Relaxed crystal structures

NiHfS3 (R-3m), relaxed in r2SCAN+rVV10:
{"group": "R-3m", "cell": {"a": 3.601, "c": 52.807}, "sites": [["Ni", "6c", 0, 0, 0.1525], ["Hf", "6c", 0, 0, 0.0558], ["S", "6c", 0, 0, 0.1941], ["S", "6c", 0, 0, 0.305], ["S", "6c", 0, 0, 0.4167]]}

NiHfS3 (R-3), relaxed in r2SCAN+rVV10:
{"group": "R-3", "cell": {"a": 6.181, "c": 16.674}, "sites": [["Ni", "6c", 0, 0, 0.3416], ["Hf", "6c", 0, 0, 0.158], ["S", "18f", 0.3154, -0.0068, 0.2543]]}

NiHfS3 (R3c), relaxed in r2SCAN+rVV10:
{"group": "R3c", "cell": {"a": 6.157, "c": 17.023}, "sites": [["Hf", "6a", 0, 0, 0], ["Ni", "6a", 0, 0, 0.3186], ["S", "18b", 0.0044, 0.3552, 0.0748]]}

NiHfS3 (P3m1), relaxed in r2SCAN+rVV10:
{"group": "P3m1", "cell": {"a": 3.565, "c": 136.398}, "sites": [["Hf", "1a", 0, 0, 0.011], ["Hf", "1a", 0, 0, 0.0544], ["Hf", "1a", 0, 0, 0.0978], ["Hf", "1a", 0, 0, 0.1413], ["Hf", "1a", 0, 0, 0.1847], ["Hf", "1a", 0, 0, 0.2281], ["Hf", "1a", 0, 0, 0.2716], ["Hf", "1a", 0, 0, 0.315], ["Hf", "1a", 0, 0, 0.3585], ["Hf", "1a", 0, 0, 0.4019], ["Hf", "1a", 0, 0, 0.4453], ["Hf", "1a", 0, 0, 0.4888], ["Hf", "1a", 0, 0, 0.5322], ["Hf", "1a", 0, 0, 0.5757], ["Hf", "1a", 0, 0, 0.6191], ["Hf", "1a", 0, 0, 0.6622], ["Ni", "1a", 0, 0, 0.684], ["Ni", "1a", 0, 0, 0.703], ["Ni", "1a", 0, 0, 0.7222], ["Ni", "1a", 0, 0, 0.7414], ["Ni", "1a", 0, 0, 0.7606], ["Ni", "1a", 0, 0, 0.7798], ["Ni", "1a", 0, 0, 0.799], ["Ni", "1a", 0, 0, 0.8182], ["Ni", "1a", 0, 0, 0.8375], ["Ni", "1a", 0, 0, 0.8567], ["Ni", "1a", 0, 0, 0.8759], ["Ni", "1a", 0, 0, 0.8951], ["Ni", "1a", 0, 0, 0.9143], ["Ni", "1a", 0, 0, 0.9335], ["Ni", "1a", 0, 0, 0.9525], ["Ni", "1a", 0, 0, 0.9719], ["S", "1b", "1/3", "2/3", 0.0002], ["S", "1b", "1/3", "2/3", 0.0436], ["S", "1b", "1/3", "2/3", 0.0871], ["S", "1b", "1/3", "2/3", 0.1305], ["S", "1b", "1/3", "2/3", 0.174], ["S", "1b", "1/3", "2/3", 0.2174], ["S", "1b", "1/3", "2/3", 0.2608], ["S", "1b", "1/3", "2/3", 0.3043], ["S", "1b", "1/3", "2/3", 0.3477], ["S", "1b", "1/3", "2/3", 0.3912], ["S", "1b", "1/3", "2/3", 0.4346], ["S", "1b", "1/3", "2/3", 0.478], ["S", "1b", "1/3", "2/3", 0.5215], ["S", "1b", "1/3", "2/3", 0.5649], ["S", "1b", "1/3", "2/3", 0.6083], ["S", "1b", "1/3", "2/3", 0.6516], ["S", "1b", "1/3", "2/3", 0.6932], ["S", "1b", "1/3", "2/3", 0.7317], ["S", "1b", "1/3", "2/3", 0.7702], ["S", "1b", "1/3", "2/3", 0.8086], ["S", "1b", "1/3", "2/3", 0.847], ["S", "1b", "1/3", "2/3", 0.8854], ["S", "1b", "1/3", "2/3", 0.9238], ["S", "1b", "1/3", "2/3", 0.9617], ["S", "1c", "2/3", "1/3", 0.0218], ["S", "1c", "2/3", "1/3", 0.0651], ["S", "1c", "2/3", "1/3", 0.1086], ["S", "1c", "2/3", "1/3", 0.152], ["S", "1c", "2/3", "1/3", 0.1955], ["S", "1c", "2/3", "1/3", 0.2389], ["S", "1c", "2/3", "1/3", 0.2823], ["S", "1c", "2/3", "1/3", 0.3258], ["S", "1c", "2/3", "1/3", 0.3692], ["S", "1c", "2/3", "1/3", 0.4127], ["S", "1c", "2/3", "1/3", 0.4561], ["S", "1c", "2/3", "1/3", 0.4995], ["S", "1c", "2/3", "1/3", 0.543], ["S", "1c", "2/3", "1/3", 0.5864], ["S", "1c", "2/3", "1/3", 0.6299], ["S", "1c", "2/3", "1/3", 0.674], ["S", "1c", "2/3", "1/3", 0.7125], ["S", "1c", "2/3", "1/3", 0.751], ["S", "1c", "2/3", "1/3", 0.7894], ["S", "1c", "2/3", "1/3", 0.8278], ["S", "1c", "2/3", "1/3", 0.8662], ["S", "1c", "2/3", "1/3", 0.9046], ["S", "1c", "2/3", "1/3", 0.943], ["S", "1c", "2/3", "1/3", 0.9794]]}

NiHfS3 (Pnma), relaxed in r2SCAN+rVV10:
{"group": "Pnma", "cell": {"a": 5.696, "b": 3.574, "c": 18.235}, "sites": [["Ni", "4c", 0.003, 0.25, 0.2487], ["Hf", "4c", 0.0027, 0.75, 0.0876], ["S", "4c", 0.2492, 0.25, 0.0291], ["S", "4c", 0.2563, 0.75, 0.2005], ["S", "4c", 0.7459, 0.25, 0.1442]]}

NiHfS3 (P21/m), relaxed in r2SCAN+rVV10:
{"group": "P2_1/m", "cell": {"a": 5.591, "b": 3.576, "c": 73.796, "beta": 90.28}, "sites": [["Hf", "2e", -0.0004, 0.75, 0.0215], ["Hf", "2e", -0.0012, 0.25, 0.0644], ["Hf", "2e", -0.0021, 0.75, 0.1073], ["Hf", "2e", -0.0028, 0.25, 0.1502], ["Hf", "2e", -0.0038, 0.75, 0.1931], ["Hf", "2e", -0.0047, 0.25, 0.236], ["Hf", "2e", -0.0088, 0.75, 0.2789], ["Hf", "2e", -0.0085, 0.25, 0.322], ["Ni", "2e", -0.0071, 0.75, 0.362], ["Ni", "2e", 0.4934, 0.75, 0.3624], ["Ni", "2e", -0.0056, 0.25, 0.4016], ["Ni", "2e", 0.493, 0.25, 0.4017], ["Ni", "2e", -0.0039, 0.75, 0.441], ["Ni", "2e", 0.4964, 0.75, 0.441], ["Ni", "2e", -0.0013, 0.25, 0.4803], ["Ni", "2e", 0.4987, 0.25, 0.4803], ["S", "2e", 0.2551, 0.75, 0.05], ["S", "2e", 0.2543, 0.25, 0.093], ["S", "2e", 0.2535, 0.75, 0.1359], ["S", "2e", 0.2526, 0.25, 0.1788], ["S", "2e", 0.2516, 0.75, 0.2217], ["S", "2e", 0.2491, 0.25, 0.2647], ["S", "2e", 0.2447, 0.75, 0.3077], ["S", "2e", 0.2481, 0.25, 0.3503], ["S", "2e", 0.2435, 0.75, 0.3886], ["S", "2e", 0.2453, 0.25, 0.428], ["S", "2e", 0.2479, 0.75, 0.4674], ["S", "2e", 0.2504, 0.25, 0.5067], ["S", "2e", 0.7441, 0.75, 0.9929], ["S", "2e", 0.7432, 0.25, 0.0358], ["S", "2e", 0.7424, 0.75, 0.0787], ["S", "2e", 0.7416, 0.25, 0.1216], ["S", "2e", 0.7408, 0.75, 0.1645], ["S", "2e", 0.7399, 0.25, 0.2074], ["S", "2e", 0.738, 0.75, 0.2503], ["S", "2e", 0.7362, 0.25, 0.2932], ["S", "2e", 0.7335, 0.75, 0.336], ["S", "2e", 0.742, 0.25, 0.3755], ["S", "2e", 0.7449, 0.75, 0.4146], ["S", "2e", 0.747, 0.25, 0.454]]}

NiHfS3 (C2/m), relaxed in r2SCAN+rVV10:
{"group": "C2/m", "cell": {"a": 12.183, "b": 3.628, "c": 9.982, "beta": 114.37}, "sites": [["Hf", "4i", 0.1571, 0, 0.8353], ["Ni", "4i", 0.6652, 0, 0.4512], ["S", "4i", 0.1819, 0, 0.0969], ["S", "4i", 0.1593, 0, 0.5726], ["S", "4i", 0.5027, 0, 0.7551]]}

NiHfS3 (Cmcm), relaxed in r2SCAN+rVV10:
{"group": "Cmcm", "cell": {"a": 10.19, "b": 6.583, "c": 11.649}, "sites": [["Hf", "8e", 0.3256, 0, 0], ["Ni", "8g", 0.1664, 0.323, 0.25], ["S", "8f", 0, 0.32, 0.1248], ["S", "16h", 0.3304, 0.3222, 0.1246]]}

NiHfS3 (P-31c), relaxed in r2SCAN+rVV10:
{"group": "P-31c", "cell": {"a": 6.133, "c": 11.454}, "sites": [["Ni", "2b", 0, 0, 0], ["Ni", "2c", "1/3", "2/3", 0.25], ["Hf", "4f", "1/3", "2/3", -0.014], ["S", "12i", 0.3173, -0.0181, 0.3738]]}

NiHfS3 (R-3m), relaxed in r2SCAN+rVV10:
{"group": "R-3m", "cell": {"a": 3.605, "c": 105.218}, "sites": [["Ni", "6c", 0, 0, 0.02], ["Ni", "6c", 0, 0, 0.3676], ["Hf", "6c", 0, 0, 0.416], ["Hf", "6c", 0, 0, 0.472], ["S", "6c", 0, 0, 0.0408], ["S", "6c", 0, 0, 0.0964], ["S", "6c", 0, 0, 0.1524], ["S", "6c", 0, 0, 0.2085], ["S", "6c", 0, 0, 0.2645], ["S", "6c", 0, 0, 0.3467]]}
